Relaxed structures: Fm-3m LiF(100) on R-3c IrF3(10-14)

9 cells of LiF(100) on 2 of IrF3(10-14), with [02-1] along [3-2-1-1]; the film is strained by +4.4% and −4.2% in the plane and +0.1% along its normal. The learned potential PET-MAD placed the film on the substrate, for up to three pairs of terminations. DFT then relaxed up to 6 Å on each side of the interface, with the rest of the substrate held and the rest of the film rigid, and the same atoms of each slab alone.

The interface (165 F, 28 Ir and 81 Li atoms), relaxed in r2SCAN+rVV10:
274
Lattice="4.8882 7.2403 0 -4.8882 7.2403 0 0 0 50.4" pbc="T T F"
F 1.271 2.891 7.117
F -1.272 6.505 7.111
F 3.616 6.505 7.111
F 1.271 10.131 7.117
F -0.89 3.947 8.237
F -4 7.566 8.242
F 0.888 7.566 8.242
F -0.89 11.187 8.237
Ir 0.012 2.15 8.335
Ir -0.016 5.771 8.333
Ir 0.012 9.39 8.335
Ir -0.016 13.011 8.333
F -3.285 4.903 9.267
F 1.603 4.904 9.267
F -1.609 8.521 9.264
F 3.28 8.521 9.264
F 0.76 2.381 10.163
F -0.763 6.006 10.161
F 0.76 9.622 10.163
F -0.763 13.246 10.161
F -1.58 3.455 11.027
Ir -2.439 5.267 11.038
Ir 2.449 5.267 11.038
F -3.311 7.075 11.023
F 1.577 7.075 11.023
Ir -2.451 8.886 11.038
Ir 2.437 8.886 11.038
F -1.58 10.695 11.027
F 0.804 4.521 11.917
F -0.804 8.142 11.917
F 4.084 8.142 11.917
F 0.804 11.762 11.917
F -1.655 5.644 12.865
F 3.234 5.644 12.865
F -3.234 9.264 12.865
F 1.655 9.264 12.865
Ir 0 1.28 13.721
F -0.865 3.09 13.721
Ir 0 4.9 13.721
F -4.023 6.71 13.721
F 0.865 6.71 13.721
Ir 0 8.52 13.721
F -0.865 10.33 13.721
Ir 0 12.14 13.721
F 1.655 4.156 14.577
F -1.655 7.776 14.577
F 3.234 7.776 14.577
F 1.655 11.396 14.577
F 0.789 1.704 15.516
F -0.79 5.324 15.516
F 0.789 8.944 15.516
F -0.79 12.564 15.516
F -1.579 2.77 16.372
Ir -2.444 4.58 16.372
Ir 2.444 4.58 16.372
F -3.309 6.39 16.372
F 1.579 6.39 16.372
Ir -2.444 8.2 16.372
Ir 2.444 8.2 16.372
F -1.579 10.01 16.372
F 0.789 3.836 17.229
F -0.79 7.456 17.229
F 4.099 7.456 17.229
F 0.789 11.076 17.229
F -1.655 5.004 18.167
F 3.234 5.004 18.167
F -3.234 8.624 18.167
F 1.655 8.624 18.167
Ir 0 0.64 19.024
F -0.865 2.45 19.024
Ir 0 4.26 19.024
F -4.023 6.07 19.024
F 0.865 6.07 19.024
Ir 0 7.88 19.024
F -0.865 9.69 19.024
Ir 0 11.5 19.024
F 1.655 3.516 19.88
F -1.655 7.136 19.88
F 3.234 7.136 19.88
F 1.655 10.756 19.88
F -0.8 4.665 20.821
F -4.077 8.275 20.824
F 0.789 8.298 20.818
F -0.804 11.919 20.816
Ir -2.457 3.925 21.678
Ir 2.44 3.927 21.692
F -3.296 5.744 21.694
F 1.566 5.728 21.707
Ir -2.413 7.547 21.689
Ir 2.433 7.535 21.672
F 3.289 9.35 21.662
F -1.565 9.362 21.706
F 0.711 10.443 22.45
F 0.757 3.196 22.515
F 4.117 6.787 22.486
F -0.721 6.851 22.521
F 1.581 7.929 23.439
F -1.623 4.359 23.46
F -3.176 7.889 23.53
F -1.651 11.559 23.505
F -0.929 1.731 24.261
Ir -0.018 3.496 24.335
Ir 4.843 7.197 24.295
Ir 0.081 10.815 24.312
Ir -0.019 7.133 24.38
F -0.823 8.983 24.441
F 0.886 12.642 24.388
F 0.846 5.314 24.488
F 3.152 6.645 25.101
F 1.693 10.059 25.088
F 1.537 2.7 25.267
F -1.611 6.542 25.423
Li -2.414 8.335 25.616
F -0.724 3.603 26.232
F -4.264 7.573 26.207
Li 2.047 5.977 26.348
F 0.599 7.215 26.307
F -0.244 11.165 26.28
Li 2.365 10.574 26.666
Li -0.951 5.391 26.893
Li 0.546 12.929 26.913
Li 1.211 2.767 27.133
Li 3.609 7.847 27.211
Li 0.247 8.883 27.189
F -1.814 9.253 27.225
F 1.49 4.548 27.3
F -2.699 5.04 27.345
F 2.171 8.931 27.424
Li -1.633 11.304 27.429
F 3.65 6.038 27.478
F 1.059 2.478 29.088
Li 1.355 4.647 29.191
F -0.536 4.979 29.177
Li -2.45 5.299 29.22
F 0.07 8.92 29.196
Li -1.857 9.22 29.157
Li 3.565 6.121 29.333
F 3.918 8.126 29.258
Li 1.984 8.573 29.276
F -1.527 11.258 29.296
Li -0.812 2.939 29.406
F 1.651 6.572 29.383
Li -0.225 6.927 29.446
F -2.122 7.302 29.352
Li -3.995 7.667 29.428
F 0.578 12.953 29.405
F 2.223 10.569 29.482
Li 0.378 10.963 29.494
Li 1.151 2.511 31.308
F -0.736 2.902 31.318
F 1.391 4.497 31.265
Li -0.507 4.923 31.323
F 3.575 6.113 31.329
Li 1.688 6.531 31.312
F -0.225 6.93 31.343
Li -2.13 7.311 31.32
F -4.031 7.751 31.332
Li 3.843 8.12 31.32
F 1.955 8.536 31.33
Li 0.046 8.933 31.329
F -1.862 9.326 31.286
Li -1.604 11.322 31.289
Li 0.595 12.95 31.344
F -2.387 5.319 31.359
Li 2.23 10.552 31.361
F 0.303 10.926 31.367
F 1.134 2.496 33.317
Li -0.767 2.898 33.317
Li 1.405 4.507 33.317
F -0.496 4.909 33.317
Li -2.397 5.311 33.317
Li 3.578 6.116 33.317
F 1.677 6.518 33.317
Li -0.224 6.92 33.317
F -2.125 7.322 33.317
Li -4.026 7.725 33.317
F 3.849 8.127 33.317
Li 1.948 8.529 33.317
F 0.047 8.931 33.317
Li -1.854 9.334 33.317
F 2.22 10.54 33.317
Li 0.319 10.943 33.317
F -1.582 11.345 33.317
F 0.591 12.954 33.317
Li 1.134 2.496 35.301
F -0.767 2.898 35.301
F 1.405 4.507 35.301
Li -0.496 4.909 35.301
F -2.397 5.311 35.301
F 3.578 6.116 35.301
Li 1.677 6.518 35.301
F -0.224 6.92 35.301
Li -2.125 7.322 35.301
F -4.026 7.725 35.301
Li 3.849 8.127 35.301
F 1.948 8.529 35.301
Li 0.047 8.931 35.301
F -1.854 9.334 35.301
Li 2.22 10.54 35.301
F 0.319 10.943 35.301
Li -1.582 11.345 35.301
Li 0.591 12.954 35.301
F 1.134 2.496 37.286
Li -0.767 2.898 37.286
Li 1.405 4.507 37.286
F -0.496 4.909 37.286
Li -2.397 5.311 37.286
Li 3.578 6.116 37.286
F 1.677 6.518 37.286
Li -0.224 6.92 37.286
F -2.125 7.322 37.286
Li -4.026 7.725 37.286
F 3.849 8.127 37.286
Li 1.948 8.529 37.286
F 0.047 8.931 37.286
Li -1.854 9.334 37.286
F 2.22 10.54 37.286
Li 0.319 10.943 37.286
F -1.582 11.345 37.286
F 0.591 12.954 37.286
Li 1.134 2.496 39.27
F -0.767 2.898 39.27
F 1.405 4.507 39.27
Li -0.496 4.909 39.27
F -2.397 5.311 39.27
F 3.578 6.116 39.27
Li 1.677 6.518 39.27
F -0.224 6.92 39.27
Li -2.125 7.322 39.27
F -4.026 7.725 39.27
Li 3.849 8.127 39.27
F 1.948 8.529 39.27
Li 0.047 8.931 39.27
F -1.854 9.334 39.27
Li 2.22 10.54 39.27
F 0.319 10.943 39.27
Li -1.582 11.345 39.27
Li 0.591 12.954 39.27
F 1.135 2.495 41.256
Li -0.763 2.901 41.265
Li 1.409 4.51 41.265
F -0.494 4.909 41.256
Li -2.393 5.315 41.265
Li 3.582 6.119 41.265
F 1.679 6.518 41.256
Li -0.22 6.924 41.265
F -2.123 7.322 41.256
Li -4.022 7.728 41.265
F 3.851 8.127 41.256
Li 1.952 8.533 41.265
F 0.049 8.931 41.256
Li -1.85 9.337 41.265
F 2.222 10.54 41.256
Li 0.323 10.946 41.265
F -1.58 11.345 41.256
F 0.592 12.954 41.256
Li 1.136 2.494 43.197
Li -0.493 4.908 43.197
Li 1.679 6.517 43.197
Li -2.123 7.321 43.197
Li 3.852 8.126 43.197
Li 0.05 8.93 43.197
Li 2.222 10.539 43.197
Li -1.58 11.344 43.197
Li 0.593 12.953 43.197
F -0.764 2.898 43.279
F 1.408 4.507 43.279
F -2.394 5.312 43.279
F 3.581 6.116 43.279
F -0.221 6.92 43.279
F -4.023 7.725 43.279
F 1.951 8.529 43.279
F -1.851 9.334 43.279
F 0.322 10.943 43.279

The strained slab of Fm-3m LiF(100) alone (81 F and 81 Li atoms), relaxed in r2SCAN+rVV10:
162
Lattice="4.8882 7.2403 0 -4.8882 7.2403 0 0 0 30.24" pbc="T T F"
Li 1.135 2.483 7.215
F -0.766 2.888 7.155
F 1.406 4.497 7.155
Li -0.495 4.896 7.215
F -2.396 5.301 7.155
F 3.579 6.105 7.156
Li 1.678 6.505 7.215
F -0.223 6.91 7.156
Li -2.124 7.309 7.215
F -4.025 7.714 7.156
Li 3.85 8.115 7.215
F 1.95 8.519 7.156
Li 0.049 8.918 7.215
F -1.852 9.323 7.155
Li 2.221 10.527 7.215
F 0.32 10.932 7.155
Li -1.58 11.333 7.215
Li 0.591 12.941 7.215
F 1.135 2.486 9.165
Li -0.766 2.886 9.153
Li 1.406 4.495 9.152
F -0.495 4.899 9.165
Li -2.397 5.299 9.153
Li 3.579 6.104 9.155
F 1.678 6.508 9.165
Li -0.223 6.909 9.154
F -2.124 7.312 9.165
Li -4.026 7.714 9.153
F 3.85 8.117 9.165
Li 1.949 8.517 9.154
F 0.048 8.921 9.165
Li -1.853 9.321 9.152
F 2.221 10.53 9.165
Li 0.319 10.931 9.153
F -1.581 11.335 9.165
F 0.591 12.944 9.165
F -0.766 2.889 11.15
F 1.406 4.498 11.15
Li -0.496 4.896 11.149
F -2.396 5.302 11.15
F 3.579 6.106 11.15
F -0.223 6.911 11.15
Li -2.125 7.311 11.15
F -4.025 7.715 11.15
F 1.949 8.521 11.15
F -1.853 9.325 11.15
Li 2.22 10.529 11.15
F 0.32 10.933 11.15
Li -1.583 11.333 11.15
Li 1.136 2.485 11.151
Li 1.676 6.505 11.15
Li 3.849 8.117 11.15
Li 0.048 8.921 11.15
Li 0.59 12.943 11.151
F 1.134 2.487 13.137
Li -0.767 2.889 13.137
Li 1.406 4.498 13.137
F -0.495 4.9 13.137
Li -2.396 5.303 13.137
Li 3.578 6.107 13.137
F 1.677 6.509 13.137
Li -0.224 6.912 13.137
F -2.125 7.314 13.137
Li -4.026 7.716 13.137
F 3.85 8.118 13.137
Li 1.949 8.521 13.137
F 0.048 8.923 13.137
Li -1.853 9.325 13.137
F 2.22 10.532 13.137
Li 0.319 10.934 13.137
F -1.582 11.336 13.137
F 0.591 12.945 13.137
Li 1.134 2.487 15.122
F -0.767 2.889 15.122
F 1.406 4.498 15.122
Li -0.495 4.9 15.122
F -2.396 5.303 15.122
F 3.578 6.107 15.122
Li 1.677 6.509 15.122
F -0.224 6.912 15.122
Li -2.125 7.314 15.122
F -4.026 7.716 15.122
Li 3.85 8.118 15.122
F 1.949 8.521 15.122
Li 0.048 8.923 15.122
F -1.853 9.325 15.122
Li 2.22 10.532 15.122
F 0.319 10.934 15.122
Li -1.582 11.336 15.122
Li 0.591 12.945 15.122
F 1.134 2.487 17.106
Li -0.767 2.889 17.106
Li 1.406 4.498 17.106
F -0.495 4.9 17.106
Li -2.396 5.303 17.106
Li 3.578 6.107 17.106
F 1.677 6.509 17.106
Li -0.224 6.912 17.106
F -2.125 7.314 17.106
Li -4.026 7.716 17.106
F 3.85 8.118 17.106
Li 1.949 8.521 17.106
F 0.048 8.923 17.106
Li -1.853 9.325 17.106
F 2.22 10.532 17.106
Li 0.319 10.934 17.106
F -1.582 11.336 17.106
F 0.591 12.945 17.106
Li 1.134 2.487 19.091
F -0.767 2.889 19.091
F 1.406 4.498 19.091
Li -0.495 4.9 19.091
F -2.396 5.303 19.091
F 3.578 6.107 19.091
Li 1.677 6.509 19.091
F -0.224 6.912 19.091
Li -2.125 7.314 19.091
F -4.026 7.716 19.091
Li 3.85 8.118 19.091
F 1.949 8.521 19.091
Li 0.048 8.923 19.091
F -1.853 9.325 19.091
Li 2.22 10.532 19.091
F 0.319 10.934 19.091
Li -1.582 11.336 19.091
Li 0.591 12.945 19.091
F 1.136 2.487 21.076
Li -0.763 2.893 21.085
Li 1.41 4.502 21.085
F -0.494 4.9 21.076
Li -2.392 5.306 21.085
Li 3.582 6.111 21.085
F 1.679 6.509 21.076
Li -0.22 6.915 21.085
F -2.123 7.313 21.076
Li -4.022 7.719 21.085
F 3.851 8.118 21.076
Li 1.953 8.524 21.085
F 0.049 8.922 21.076
Li -1.849 9.328 21.085
F 2.222 10.531 21.076
Li 0.323 10.937 21.085
F -1.58 11.336 21.076
F 0.593 12.945 21.076
Li 1.136 2.486 23.017
Li -0.493 4.899 23.017
Li 1.679 6.508 23.017
Li -2.123 7.313 23.017
Li 3.852 8.117 23.017
Li 0.05 8.921 23.017
Li 2.222 10.53 23.017
Li -1.579 11.335 23.017
Li 0.593 12.944 23.017
F -0.764 2.889 23.099
F 1.408 4.498 23.099
F -2.394 5.303 23.099
F 3.581 6.107 23.099
F -0.221 6.912 23.099
F -4.023 7.716 23.099
F 1.951 8.521 23.099
F -1.85 9.325 23.099
F 0.322 10.934 23.099

The interface (165 F, 28 Ir and 81 Li atoms), relaxed in r2SCAN+rVV10:
274
Lattice="4.8882 7.2403 0 -4.8882 7.2403 0 0 0 50.4" pbc="T T F"
F 0.824 5.048 6.819
F 0.824 12.288 6.819
F -1.43 6.458 7.513
F 3.458 6.458 7.513
F -0.908 3.788 8.379
Ir -0.011 5.587 8.428
F -4.029 7.382 8.417
F 0.859 7.382 8.417
F -0.908 11.029 8.379
Ir -0.011 12.827 8.428
Ir -0.039 1.953 8.465
Ir -0.039 9.193 8.465
F -1.766 8.598 9.246
F 3.122 8.598 9.246
F 1.615 4.792 9.369
F 1.615 12.032 9.369
F 0.802 2.412 10.229
F -0.868 6.077 10.221
F 4.02 6.078 10.221
F 0.802 9.652 10.229
F -1.581 3.461 11.129
Ir -2.457 5.265 11.132
Ir 2.432 5.265 11.132
F -3.329 7.078 11.122
F 1.56 7.078 11.122
Ir -2.46 8.895 11.118
Ir 2.428 8.895 11.118
F -1.581 10.702 11.129
F 0.795 4.486 12.004
F -0.804 8.145 11.995
F 4.084 8.145 11.995
F 0.795 11.726 12.004
F -1.655 5.644 12.943
F 3.234 5.644 12.943
F -3.234 9.264 12.943
F 1.655 9.264 12.943
Ir 0 1.28 13.8
F -0.865 3.09 13.8
Ir 0 4.9 13.8
F -4.023 6.71 13.8
F 0.865 6.71 13.8
Ir 0 8.52 13.8
F -0.865 10.33 13.8
Ir 0 12.14 13.8
F 1.655 4.156 14.656
F -1.655 7.776 14.656
F 3.234 7.776 14.656
F 1.655 11.396 14.656
F 0.789 1.704 15.595
F -0.79 5.324 15.595
F 0.789 8.944 15.595
F -0.79 12.564 15.595
F -1.579 2.77 16.451
Ir -2.444 4.58 16.451
Ir 2.444 4.58 16.451
F -3.309 6.39 16.451
F 1.579 6.39 16.451
Ir -2.444 8.2 16.451
Ir 2.444 8.2 16.451
F -1.579 10.01 16.451
F 0.789 3.836 17.308
F -0.79 7.456 17.308
F 4.099 7.456 17.308
F 0.789 11.076 17.308
F -1.655 5.004 18.246
F 3.234 5.004 18.246
F -3.234 8.624 18.246
F 1.655 8.624 18.246
Ir 0 0.64 19.102
F -0.865 2.45 19.102
Ir 0 4.26 19.102
F -4.023 6.07 19.102
F 0.865 6.07 19.102
Ir 0 7.88 19.102
F -0.865 9.69 19.102
Ir 0 11.5 19.102
F 1.655 3.516 19.959
F -1.655 7.136 19.959
F 3.234 7.136 19.959
F 1.655 10.756 19.959
F -0.787 4.705 20.89
F -4.075 8.279 20.89
F 0.791 8.255 20.911
F -0.796 11.927 20.892
Ir -2.425 3.922 21.742
F -3.288 5.731 21.748
Ir 2.439 3.933 21.754
F 1.577 5.736 21.778
Ir -2.436 7.544 21.786
Ir 2.462 7.533 21.773
F 3.33 9.349 21.759
F -1.578 9.36 21.778
F 0.852 3.118 22.65
F 4.183 6.866 22.575
F 0.875 10.306 22.6
F -0.748 6.91 22.695
F -1.604 4.445 23.471
F -1.655 11.672 23.504
F -3.249 7.939 23.577
F 1.762 7.784 23.651
Ir 0.008 10.868 24.325
F -0.943 1.797 24.444
Ir -0.049 3.601 24.4
Ir 4.843 7.235 24.425
F 0.862 12.676 24.386
Ir 0.003 7.227 24.538
F -0.857 9.06 24.517
F 0.832 5.397 24.573
F 1.56 10.075 25.202
F 1.418 2.748 25.441
F -1.646 6.735 25.461
F -0.909 11.54 25.939
F -1.047 4.134 25.989
F -4.433 7.484 26.418
F 0.732 7.361 26.463
Li -2.204 10.548 26.731
Li -2.636 6.853 26.931
Li 2.097 10.509 26.859
Li 0.769 2.121 27.154
Li 1.549 5.846 27.429
Li -0.317 8.633 27.48
F -2.202 8.76 27.5
Li 0.091 12.116 27.517
F -2.806 5.073 27.598
F -1.144 2.267 27.676
F 1.135 4.047 27.651
Li -0.75 4.172 27.728
F 3.337 5.959 27.653
Li 3.736 7.69 27.661
F 0.348 10.27 27.704
Li -2.741 4.861 29.515
F 1.329 6.12 29.461
F -0.22 8.348 29.494
Li -2.165 8.841 29.471
F 0.83 1.945 29.587
Li -1.088 2.371 29.63
Li 1.185 3.935 29.559
F -0.793 4.461 29.569
Li 3.27 5.605 29.557
F -2.421 6.85 29.648
F 3.572 7.646 29.626
Li 0.079 10.398 29.56
F -1.836 10.832 29.636
F 0.273 12.506 29.598
Li -0.551 6.444 29.757
Li -4.278 7.212 29.805
Li 1.66 8.087 29.762
F 1.96 10.015 29.763
Li 0.858 2.007 31.608
F -1.037 2.396 31.635
F 1.11 4.021 31.575
Li -0.799 4.392 31.6
F -2.689 4.832 31.622
F 3.27 5.628 31.597
Li 1.39 6 31.629
F -0.504 6.42 31.629
Li -2.416 6.823 31.632
Li 3.556 7.623 31.645
F 1.647 8.005 31.64
Li -0.261 8.457 31.635
F -2.139 8.826 31.611
Li 1.937 10.08 31.636
F 0.028 10.429 31.625
Li -1.862 10.829 31.573
Li 0.288 12.422 31.605
F -4.323 7.223 31.657
F 0.842 1.992 33.611
Li -1.059 2.395 33.611
Li 1.114 4.004 33.611
F -0.787 4.406 33.611
Li -2.688 4.808 33.611
Li 3.286 5.612 33.611
F 1.385 6.015 33.611
Li -0.516 6.417 33.611
F -2.417 6.819 33.611
Li -4.318 7.221 33.611
F 3.558 7.624 33.611
Li 1.657 8.026 33.611
F -0.244 8.428 33.611
Li -2.145 8.83 33.611
F 1.928 10.037 33.611
Li 0.027 10.439 33.611
F -1.874 10.842 33.611
F 0.299 12.45 33.611
Li 0.842 1.992 35.596
F -1.059 2.395 35.596
F 1.114 4.004 35.596
Li -0.787 4.406 35.596
F -2.688 4.808 35.596
F 3.286 5.612 35.596
Li 1.385 6.015 35.596
F -0.516 6.417 35.596
Li -2.417 6.819 35.596
F -4.318 7.221 35.596
Li 3.558 7.624 35.596
F 1.657 8.026 35.596
Li -0.244 8.428 35.596
F -2.145 8.83 35.596
Li 1.928 10.037 35.596
F 0.027 10.439 35.596
Li -1.874 10.842 35.596
Li 0.299 12.45 35.596
F 0.842 1.992 37.58
Li -1.059 2.395 37.58
Li 1.114 4.004 37.58
F -0.787 4.406 37.58
Li -2.688 4.808 37.58
Li 3.286 5.612 37.58
F 1.385 6.015 37.58
Li -0.516 6.417 37.58
F -2.417 6.819 37.58
Li -4.318 7.221 37.58
F 3.558 7.624 37.58
Li 1.657 8.026 37.58
F -0.244 8.428 37.58
Li -2.145 8.83 37.58
F 1.928 10.037 37.58
Li 0.027 10.439 37.58
F -1.874 10.842 37.58
F 0.299 12.45 37.58
Li 0.842 1.992 39.565
F -1.059 2.395 39.565
F 1.114 4.004 39.565
Li -0.787 4.406 39.565
F -2.688 4.808 39.565
F 3.286 5.612 39.565
Li 1.385 6.015 39.565
F -0.516 6.417 39.565
Li -2.417 6.819 39.565
F -4.318 7.221 39.565
Li 3.558 7.624 39.565
F 1.657 8.026 39.565
Li -0.244 8.428 39.565
F -2.145 8.83 39.565
Li 1.928 10.037 39.565
F 0.027 10.439 39.565
Li -1.874 10.842 39.565
Li 0.299 12.45 39.565
F 0.844 1.992 41.55
Li -1.055 2.398 41.559
Li 1.118 4.007 41.559
F -0.786 4.405 41.55
Li -2.684 4.811 41.559
Li 3.29 5.616 41.559
F 1.387 6.014 41.55
Li -0.512 6.42 41.559
F -2.415 6.819 41.55
Li -4.314 7.225 41.559
F 3.559 7.623 41.55
Li 1.661 8.029 41.559
F -0.243 8.428 41.55
Li -2.141 8.834 41.559
F 1.93 10.037 41.55
Li 0.031 10.443 41.559
F -1.872 10.841 41.55
F 0.301 12.45 41.55
Li 0.844 1.991 43.491
Li -0.785 4.404 43.491
Li 1.387 6.013 43.491
Li -2.414 6.818 43.491
Li 3.56 7.622 43.491
Li -0.242 8.427 43.491
Li 1.93 10.036 43.491
Li -1.871 10.84 43.491
Li 0.301 12.449 43.491
F -1.056 2.395 43.573
F 1.116 4.004 43.573
F -2.686 4.808 43.573
F 3.289 5.613 43.573
F -0.513 6.417 43.573
F -4.315 7.222 43.573
F 1.659 8.026 43.573
F -2.142 8.831 43.573
F 0.03 10.44 43.573

The interface (165 F, 28 Ir and 81 Li atoms), relaxed in r2SCAN+rVV10:
274
Lattice="4.8882 7.2403 0 -4.8882 7.2403 0 0 0 50.4" pbc="T T F"
F -0.418 1.744 6.658
F 0.384 5.361 6.655
F -0.418 8.985 6.658
F 0.384 12.601 6.655
F -0.907 3.764 8.441
F -3.996 7.385 8.431
F 0.892 7.385 8.431
F -0.907 11.004 8.441
Ir -0.005 1.946 8.479
Ir -0.008 5.565 8.48
Ir -0.005 9.186 8.479
Ir -0.008 12.805 8.48
F -3.292 4.901 9.484
F 1.597 4.901 9.484
F -1.594 8.512 9.485
F 3.294 8.512 9.485
F 0.8 2.373 10.358
F -0.8 5.992 10.36
F 0.8 9.614 10.358
F -0.8 13.232 10.36
F -1.582 3.479 11.258
Ir -2.452 5.286 11.27
Ir 2.436 5.286 11.27
F -3.308 7.099 11.256
F 1.58 7.099 11.256
Ir -2.438 8.906 11.27
Ir 2.45 8.906 11.27
F -1.582 10.719 11.258
F 0.796 4.516 12.14
F -0.797 8.138 12.14
F 4.091 8.138 12.14
F 0.796 11.757 12.14
F -1.655 5.644 13.084
F 3.234 5.644 13.084
F -3.234 9.264 13.084
F 1.655 9.264 13.084
Ir 0 1.28 13.94
F -0.865 3.09 13.94
Ir 0 4.9 13.94
F -4.023 6.71 13.94
F 0.865 6.71 13.94
Ir 0 8.52 13.94
F -0.865 10.33 13.94
Ir 0 12.14 13.94
F 1.655 4.156 14.797
F -1.655 7.776 14.797
F 3.234 7.776 14.797
F 1.655 11.396 14.797
F 0.789 1.704 15.735
F -0.79 5.324 15.735
F 0.789 8.944 15.735
F -0.79 12.564 15.735
F -1.579 2.77 16.591
Ir -2.444 4.58 16.591
Ir 2.444 4.58 16.591
F -3.309 6.39 16.591
F 1.579 6.39 16.591
Ir -2.444 8.2 16.591
Ir 2.444 8.2 16.591
F -1.579 10.01 16.591
F 0.789 3.836 17.448
F -0.79 7.456 17.448
F 4.099 7.456 17.448
F 0.789 11.076 17.448
F -1.655 5.004 18.386
F 3.234 5.004 18.386
F -3.234 8.624 18.386
F 1.655 8.624 18.386
Ir 0 0.64 19.243
F -0.865 2.45 19.243
Ir 0 4.26 19.243
F -4.023 6.07 19.243
F 0.865 6.07 19.243
Ir 0 7.88 19.243
F -0.865 9.69 19.243
Ir 0 11.5 19.243
F 1.655 3.516 20.099
F -1.655 7.136 20.099
F 3.234 7.136 20.099
F 1.655 10.756 20.099
F -0.758 4.778 20.997
F -4.094 8.267 21.047
F 0.797 8.283 21.044
F -0.827 11.853 21.038
F 3.241 9.339 21.663
Ir -2.4 3.993 21.812
F -3.281 5.791 21.84
Ir 2.416 7.469 21.907
Ir -2.406 7.594 21.918
Ir 2.449 3.901 22.004
F 1.55 5.682 21.995
F -1.523 9.376 21.956
F 4.02 6.585 22.754
F 0.983 10.398 22.768
F -0.729 7.054 22.886
F 0.871 3.283 23.205
F -1.573 4.758 23.448
F -3.226 8.107 23.647
F 1.764 7.464 23.845
F -1.518 11.478 23.772
F 3.491 9.086 24.011
Ir -0.138 0.353 24.306
F -3.929 5.876 24.504
Ir 0.347 11.176 24.534
Ir -0.646 3.539 24.63
F -0.395 9.29 24.667
Ir -0.061 7.302 24.814
F 0.213 5.3 25.224
F 2.315 10.886 25.48
F 0.277 1.881 25.662
F -1.761 7.262 25.721
F -0.589 11.902 26.046
F 0.642 7.5 26.672
Li -1.456 7.765 27.583
Li -0.205 1.332 27.818
F 0.03 3.315 27.833
F 2.18 4.984 27.832
Li 0.312 5.152 27.803
Li -3.468 6.122 27.841
F 4.42 6.603 27.844
Li 2.605 6.899 27.795
F 2.723 8.903 27.784
Li 0.877 9.509 27.789
F -1.016 9.7 27.812
Li -2.915 10.121 27.84
Li -0.756 11.767 27.849
Li -1.871 3.739 27.865
F -1.495 5.72 27.861
F -3.233 8.16 27.882
F 1.177 11.375 27.931
F -0.23 1.315 29.834
F 1.96 2.921 29.813
Li 0.053 3.294 29.826
F -1.837 3.701 29.838
Li 2.223 4.928 29.798
F 0.336 5.362 29.81
Li -1.561 5.747 29.792
F -3.465 6.139 29.835
Li 4.408 6.556 29.8
F 2.446 6.958 29.767
F -1.255 7.72 29.791
Li -3.192 8.131 29.8
Li 2.766 8.942 29.785
F 0.87 9.294 29.787
Li -1.026 9.715 29.776
Li 1.147 11.383 29.837
F -0.768 11.771 29.819
Li 0.586 7.337 29.995
Li -0.216 1.305 31.802
Li 1.965 2.91 31.798
F 0.062 3.317 31.809
Li -1.842 3.713 31.804
F 2.227 4.932 31.801
Li 0.325 5.303 31.82
F -1.568 5.729 31.808
Li -3.472 6.133 31.803
F 4.395 6.536 31.797
Li 2.512 6.934 31.822
F 0.601 7.335 31.843
Li -1.314 7.739 31.817
F -3.197 8.142 31.801
F 2.765 8.938 31.806
Li 0.875 9.364 31.817
F -1.024 9.742 31.796
F 1.141 11.352 31.804
Li -0.764 11.76 31.795
F -0.215 1.302 33.794
F 1.958 2.911 33.794
Li 0.057 3.313 33.794
F -1.844 3.716 33.794
Li 2.23 4.922 33.794
F 0.329 5.325 33.794
Li -1.572 5.727 33.794
F -3.473 6.129 33.794
Li 4.402 6.531 33.794
F 2.501 6.934 33.794
Li 0.6 7.336 33.794
F -1.301 7.738 33.794
Li -3.202 8.14 33.794
Li 2.773 8.945 33.794
F 0.872 9.347 33.794
Li -1.029 9.749 33.794
Li 1.143 11.358 33.794
F -0.758 11.76 33.794
Li -0.215 1.302 35.779
Li 1.958 2.911 35.779
F 0.057 3.313 35.779
Li -1.844 3.716 35.779
F 2.23 4.922 35.779
Li 0.329 5.325 35.779
F -1.572 5.727 35.779
Li -3.473 6.129 35.779
F 4.402 6.531 35.779
Li 2.501 6.934 35.779
F 0.6 7.336 35.779
Li -1.301 7.738 35.779
F -3.202 8.14 35.779
F 2.773 8.945 35.779
Li 0.872 9.347 35.779
F -1.029 9.749 35.779
F 1.143 11.358 35.779
Li -0.758 11.76 35.779
F -0.215 1.302 37.764
F 1.958 2.911 37.764
Li 0.057 3.313 37.764
F -1.844 3.716 37.764
Li 2.23 4.922 37.764
F 0.329 5.325 37.764
Li -1.572 5.727 37.764
F -3.473 6.129 37.764
Li 4.402 6.531 37.764
F 2.501 6.934 37.764
Li 0.6 7.336 37.764
F -1.301 7.738 37.764
Li -3.202 8.14 37.764
Li 2.773 8.945 37.764
F 0.872 9.347 37.764
Li -1.029 9.749 37.764
Li 1.143 11.358 37.764
F -0.758 11.76 37.764
Li -0.215 1.302 39.748
Li 1.958 2.911 39.748
F 0.057 3.313 39.748
Li -1.844 3.716 39.748
F 2.23 4.922 39.748
Li 0.329 5.325 39.748
F -1.572 5.727 39.748
Li -3.473 6.129 39.748
F 4.402 6.531 39.748
Li 2.501 6.934 39.748
F 0.6 7.336 39.748
Li -1.301 7.738 39.748
F -3.202 8.14 39.748
F 2.773 8.945 39.748
Li 0.872 9.347 39.748
F -1.029 9.749 39.748
F 1.143 11.358 39.748
Li -0.758 11.76 39.748
F -0.213 1.302 41.734
F 1.96 2.911 41.734
Li 0.061 3.317 41.742
F -1.842 3.715 41.734
Li 2.234 4.926 41.742
F 0.33 5.324 41.734
Li -1.568 5.73 41.742
F -3.472 6.129 41.734
Li 4.406 6.535 41.742
F 2.503 6.933 41.734
Li 0.604 7.339 41.742
F -1.299 7.738 41.734
Li -3.198 8.144 41.742
Li 2.777 8.948 41.742
F 0.873 9.347 41.734
Li -1.025 9.753 41.742
Li 1.147 11.362 41.742
F -0.756 11.76 41.734
Li -0.212 1.301 43.675
Li 1.96 2.91 43.675
Li -1.842 3.714 43.675
Li 0.331 5.323 43.675
Li -3.471 6.128 43.675
Li 2.503 6.932 43.675
Li -1.299 7.737 43.675
Li 0.874 9.346 43.675
Li -0.755 11.759 43.675
F 0.06 3.314 43.756
F 2.232 4.923 43.756
F -1.57 5.727 43.756
F 4.405 6.532 43.756
F 0.603 7.336 43.756
F -3.199 8.14 43.756
F 2.775 8.945 43.756
F -1.026 9.749 43.756
F 1.146 11.358 43.756
